Relaxed surfaces of LiBeBi (P63mc)

Miller indices refer to the conventional cell with roughly a = 4.3 Å, c = 7.0 Å. A slab's termination, or an adsorbate's site, needn't be the most stable one. Unless it was free, the lattice is the bulk crystal's, which may come from another functional.

A (0001) slab (4 Be, 4 Bi and 4 Li atoms), relaxed in r2SCAN+rVV10 with the first 4 atoms held:
12
Lattice="4.2679 0 0 -2.134 3.6961 0 0 0 27.383" pbc="T T F"
Bi 0 2.464 11.534
Li 0 0 13.192
Be 0 2.464 14.191
Bi 2.134 1.232 15.015
Be 0 2.464 7.83
Bi 2.134 1.232 7.917
Li 0 0 9.652
Be 2.134 1.232 10.706
Li 0 0 16.642
Be 2.134 1.232 17.693
Bi 0 2.464 18.557
Li 0 0 19.807

A (10-10) slab (8 Be, 8 Bi and 8 Li atoms), relaxed in r2SCAN+rVV10:
24
Lattice="4.2679 0 0 0 6.9611 0 0 0 29.2445" pbc="T T F"
Li 0 1.605 7.635
Bi 2.134 0.105 8.389
Be 2.134 2.604 8.886
Bi 0 3.717 9.605
Be 0 6.367 9.626
Li 2.134 5.29 10.885
Li 2.134 1.516 11.097
Be 0 2.764 12.127
Bi 0 0.09 12.192
Bi 2.134 3.592 13.356
Be 2.134 6.24 13.415
Li 0 1.756 14.599
Li 0 5.237 14.645
Be 2.134 2.76 15.829
Bi 2.134 0.111 15.888
Bi 0 3.57 17.052
Be 0 6.245 17.117
Li 2.134 4.996 18.147
Li 2.134 1.809 18.359
Bi 0 0.237 19.64
Be 0 2.887 19.619
Be 2.134 6.084 20.358
Bi 2.134 3.586 20.855
Li 0 5.086 21.609

A (10-11) slab (10 Be, 10 Bi and 10 Li atoms), relaxed in r2SCAN+rVV10 with the first 15 atoms held:
30
Lattice="4.2679 0 0 2.134 7.8815 0 0 0 30.858" pbc="T T F"
Bi 2.134 0.257 11.969
Li 2.134 5.951 12.202
Bi 4.268 3.909 12.513
Be 2.134 2.604 13.215
Li 4.268 1.144 13.834
Be 4.268 6.256 13.759
Bi 2.134 6.405 15.233
Li 4.268 4.218 15.467
Bi 2.134 2.176 15.778
Be 4.268 0.87 16.479
Be 2.134 4.522 17.023
Li 4.268 7.292 17.099
Bi 4.268 4.672 18.498
Li 2.134 2.484 18.731
Bi 4.268 0.442 19.042
Be 1.932 3.388 8.425
Bi 4.105 2.045 8.525
Li 4.309 7.67 8.849
Bi 2.255 5.714 9.118
Be 4.353 4.389 9.916
Be 4.253 0.233 10.491
Li 2.193 2.887 10.774
Be 4.268 7.022 19.806
Li 2.134 5.506 20.106
Be 4.268 2.807 20.311
Bi 2.134 2.946 21.789
Li 4.27 0.745 22.078
Be 2.136 5.398 22.524
Bi 4.27 6.737 22.485
Li 4.269 4.001 23.107

A (10-12) slab (20 Be, 20 Bi and 20 Li atoms), relaxed in r2SCAN+rVV10 with the first 24 atoms held:
60
Lattice="8.5359 0 0 0 10.1539 0 0 0 27.1295" pbc="T T F"
Bi 2.134 8.111 11.208
Bi 6.402 8.111 11.208
Be 2.134 5.753 12.298
Be 6.402 5.753 12.298
Bi 0 1.24 12.898
Bi 4.268 1.24 12.898
Be 2.134 9.933 13.142
Be 6.402 9.933 13.142
Li 2.134 3.274 13.26
Li 6.402 3.274 13.26
Li 0 8.351 13.26
Li 4.268 8.351 13.26
Bi 0 5.42 13.742
Bi 4.268 5.42 13.742
Be 0 3.062 14.832
Be 4.268 3.062 14.832
Bi 2.134 8.703 15.431
Bi 6.402 8.703 15.431
Be 0 7.242 15.676
Be 4.268 7.242 15.676
Li 0 0.583 15.794
Li 4.268 0.583 15.794
Li 2.134 5.66 15.794
Li 6.402 5.66 15.794
Bi 4.269 6.693 7.656
Bi 8.534 6.692 7.666
Li 6.406 8.696 8.031
Li 2.139 8.907 8.128
Li 4.32 3.816 8.278
Li 8.48 3.81 8.289
Bi 4.379 0.718 8.536
Bi 8.444 0.726 8.544
Be 2.135 5.742 8.548
Be 2.148 1.608 8.558
Be 6.399 5.713 8.596
Be 0.018 8.473 9.739
Be 4.252 8.467 9.736
Bi 2.129 3.849 10.313
Bi 6.396 3.891 10.397
Li 6.409 0.808 10.631
Be 4.267 2.376 10.552
Be 8.528 2.386 10.57
Li 4.28 5.991 10.613
Li 8.52 5.995 10.618
Li 2.118 0.669 10.789
Bi 2.126 2.726 16.265
Bi 6.41 2.722 16.261
Be 8.532 8.619 17.442
Be 2.137 0.34 17.54
Be 6.401 0.339 17.544
Be 2.152 4.71 17.911
Be 6.385 4.706 17.909
Li 0.001 2.784 18.138
Bi 4.271 6.032 18.132
Bi 8.535 6.053 18.124
Li 4.267 2.973 18.268
Bi 4.268 0.335 18.96
Bi 0.002 0.172 19.129
Li 2.531 8.299 19.067
Li 6.004 8.3 19.074
